Pb4SbBiO (I4mm)

This crystal was built from Ba4SbBiO (I4mm; itself a constructed crystal) by replacing Ba by Pb.

How was it computed?
Our DFT code relaxed the cell in r2SCAN, with our DFT code's soft PAW datasets, plane waves to 500 eV, Gaussian smearing of 0.1 eV. A copy was also relaxed with the hybrid HSE06 (our DFT code), PBEsol (our DFT code) and the machine-learned potential SevenNet-0.

Computing times, on virtual CPUs of a shared AMD EPYC server
Method | k-points | One run
r2SCAN (our DFT code) | 8×8×8 | 2 min on 1 CPU
PBEsol (our DFT code) | 8×8×8 | 64 s on 1 CPU
LAK (VASP) | 8×8×8 | not given
mBEEF (VASP) | 8×8×8 | not given
HSE06 (our DFT code) | 8×8×8 | 50 s on 16 CPUs
SevenNet-0 | n/a | under 1 s on 1 CPU
One run is the wall time to compute the 7-atom cell from scratch, at fixed geometry with those k-points, plus any analysis of its bands, orbitals and charges, which differs between methods.

HSE06 tends to make a metal's bands too wide and its moments too large, so a GGA is often nearer to measurement. The density of states is a broadened average over interpolated bands, and can be 20% or more from the value at the Fermi level itself.

Where are the atoms?
{"space_group": "I4mm (No. 107)", "abc_angstrom": [4.883, 4.883, 17.214], "angles": [90, 90, 90], "sites": [["O", "2a", 0, 0, 0.8612], ["Sb", "2a", 0, 0, 0.4785], ["Pb", "2a", 0, 0, 0.996], ["Pb", "2a", 0, 0, 0.6544], ["Pb", "4b", 0, 0.5, 0.3339], ["Bi", "2a", 0, 0, 0.1984]]}

What is known of its stability?
At 0 K, r2SCAN finds it unstable, with imaginary vibration at the zone centre (down to 33i cm⁻¹).

What does the calculation predict?
Method | Formation energy (eV/atom) | Volume per atom (Å³) | Density of states at E_F (states/eV per atom) | Highest phonon at Γ (cm⁻¹)
r2SCAN | −0.287 | 29.32 | 0.17 | 305
HSE06 | −0.201 | 29.09 | 0.15 | 303
PBEsol | −0.241 | 28.22 | 0.23 | 278
SevenNet-0 | −0.233 | 30.02 | n/a | 297

It has no band gap in r2SCAN. It has none in HSE06 either.